Relaxed structures: Pmn21 Cu2CdSiS4(010) on P-3m1 HfSe2(0001)

1 cell of Cu2CdSiS4(010) on 4 of HfSe2(0001), with [001] along [1-100]; the film is strained by +4.5% and −0.9% in the plane and −1.2% along its normal. The learned potential PET-MAD placed the film on the substrate, for up to three pairs of terminations. DFT then relaxed up to 6 Å on each side of the interface, with the rest of the substrate held and the rest of the film rigid, and the same atoms of each slab alone.

The interface (8 Cd, 16 Cu, 16 Hf, 32 S, 32 Se and 8 Si atoms), relaxed in r2SCAN+rVV10:
112
Lattice="0 6.5034 0 -7.5095 0 0 0 0 61.44" pbc="T T F"
Se -5.635 1.083 6.93
Se -1.88 1.083 6.93
Se -3.757 4.334 6.93
Se -0.003 4.334 6.93
Hf -5.636 3.245 8.485
Hf -1.881 3.245 8.485
Hf -3.759 6.497 8.485
Hf -0.004 6.497 8.485
Se -3.756 2.17 10.036
Se -0.002 2.17 10.036
Se -5.634 5.422 10.036
Se -1.879 5.422 10.036
Se -5.632 1.084 13.142
Se -1.877 1.084 13.142
Se -3.755 4.336 13.142
Se 0 4.336 13.142
Hf -3.755 0 14.697
Hf 0 0 14.697
Hf -5.632 3.252 14.697
Hf -1.877 3.252 14.697
Se -3.755 2.168 16.252
Se 0 2.168 16.252
Se -5.632 5.419 16.252
Se -1.877 5.419 16.252
Se -5.632 1.084 19.332
Se -1.877 1.084 19.332
Se -3.755 4.336 19.332
Se 0 4.336 19.332
Hf -3.755 0 20.887
Hf 0 0 20.887
Hf -5.632 3.252 20.887
Hf -1.877 3.252 20.887
Se -3.755 2.168 22.442
Se 0 2.168 22.442
Se -5.632 5.419 22.442
Se -1.877 5.419 22.442
Se -5.635 1.054 25.531
Se -1.868 1.054 25.531
Se -7.506 4.343 25.511
Se -3.752 4.35 25.512
Hf -5.63 3.24 27.052
Hf -1.877 3.24 27.052
Hf -7.505 6.492 27.1
Hf -3.75 6.499 27.097
Se -7.507 2.179 28.618
Se -3.752 2.18 28.584
Se -5.631 5.394 28.67
Se -1.872 5.394 28.669
S -5.462 1.258 31.349
S -2.038 1.257 31.351
Cu -5.542 5.551 31.639
Cu -1.958 5.551 31.648
S -3.75 4.24 31.966
Si -3.75 2.069 32.3
S -7.503 4.751 32.441
Cd -7.505 2.19 32.511
Cd -3.75 5.487 34.262
S -3.75 1.552 34.379
Si -7.503 5.371 34.522
S -7.503 1.004 34.767
Cu -5.651 2.213 35.465
Cu -1.847 2.217 35.456
S -5.798 4.517 35.509
S -1.7 4.519 35.508
S -5.444 1.247 37.574
S -2.056 1.253 37.566
Cu -5.628 5.427 37.661
Cu -1.877 5.439 37.656
S -3.746 4.268 38.386
Si -3.747 2.114 38.57
Cd -0.003 2.184 38.786
S -7.506 4.765 38.811
S -3.753 1.513 40.629
Cd -3.757 5.435 40.661
Si -7.504 5.363 40.869
S -7.504 1.012 41.058
Cu -5.635 2.183 41.786
Cu -1.877 2.179 41.776
S -5.813 4.5 41.874
S -1.689 4.499 41.869
S -5.444 1.247 43.91
S -2.056 1.253 43.903
Cu -5.628 5.427 43.997
Cu -1.877 5.439 43.992
S -3.746 4.268 44.723
Si -3.747 2.114 44.907
Cd -0.003 2.184 45.122
S -7.506 4.765 45.147
S -3.753 1.513 46.965
Cd -3.757 5.435 46.997
Si -7.504 5.363 47.206
S -7.504 1.012 47.394
Cu -5.635 2.183 48.123
Cu -1.877 2.179 48.112
S -5.813 4.5 48.21
S -1.689 4.499 48.205
S -5.461 1.255 50.24
S -2.038 1.253 50.237
Cu -5.617 5.448 50.325
Cu -1.87 5.443 50.323
S -3.747 4.265 51.01
Si -3.748 2.119 51.209
Cd -7.507 2.223 51.492
S -7.5 4.81 51.461
S -3.75 1.491 53.267
Cd -3.744 5.388 53.325
Si -7.501 5.343 53.562
S -7.505 1.012 53.869
Cu -5.731 2.391 53.875
Cu -1.77 2.393 53.874
S -5.802 4.513 54.538
S -1.691 4.513 54.538

The strained slab of Pmn21 Cu2CdSiS4(010) alone (8 Cd, 16 Cu, 32 S and 8 Si atoms), relaxed in r2SCAN+rVV10:
64
Lattice="0 6.5034 0 -7.5095 0 0 0 0 38.4" pbc="T T F"
S -5.45 1.231 7.543
S -2.045 1.231 7.545
S -3.747 4.234 8.231
Cu -5.518 5.601 8.188
Cu -1.976 5.6 8.19
Si -3.748 2.048 8.53
Cd -7.502 2.114 8.756
S -7.502 4.71 8.803
S -3.749 1.535 10.626
Cd -3.749 5.457 10.586
Si -7.502 5.342 10.866
S -7.503 0.986 11.055
Cu -5.635 2.175 11.767
Cu -1.861 2.18 11.758
S -5.79 4.488 11.84
S -1.706 4.49 11.839
S -5.446 1.223 13.885
S -2.057 1.229 13.877
Cu -5.629 5.403 13.972
Cu -1.878 5.415 13.967
S -3.748 4.244 14.697
Si -3.749 2.09 14.882
Cd -0.004 2.16 15.097
S -7.507 4.741 15.122
S -3.755 1.489 16.94
Cd -3.759 5.411 16.972
Si -7.505 5.339 17.18
S -7.505 0.988 17.369
Cu -5.636 2.159 18.097
Cu -1.879 2.155 18.087
S -5.814 4.476 18.185
S -1.69 4.475 18.18
S -5.446 1.223 20.221
S -2.057 1.229 20.214
Cu -5.629 5.403 20.308
Cu -1.878 5.415 20.303
S -3.748 4.244 21.034
Si -3.749 2.09 21.218
Cd -0.004 2.16 21.433
S -7.507 4.741 21.458
S -3.755 1.489 23.277
Cd -3.759 5.411 23.308
Si -7.505 5.339 23.517
S -7.505 0.988 23.705
Cu -5.636 2.159 24.434
Cu -1.879 2.155 24.423
S -5.814 4.476 24.521
S -1.69 4.475 24.516
S -2.04 1.229 26.548
S -5.462 1.231 26.551
Cu -5.619 5.424 26.636
Cu -1.872 5.419 26.634
S -3.749 4.241 27.321
Si -3.749 2.095 27.52
Cd -7.508 2.199 27.803
S -7.502 4.786 27.772
S -3.751 1.467 29.578
Cd -3.746 5.364 29.636
Si -7.503 5.319 29.873
S -7.506 0.988 30.18
Cu -5.732 2.367 30.186
Cu -1.771 2.369 30.185
S -5.804 4.489 30.849
S -1.692 4.489 30.849
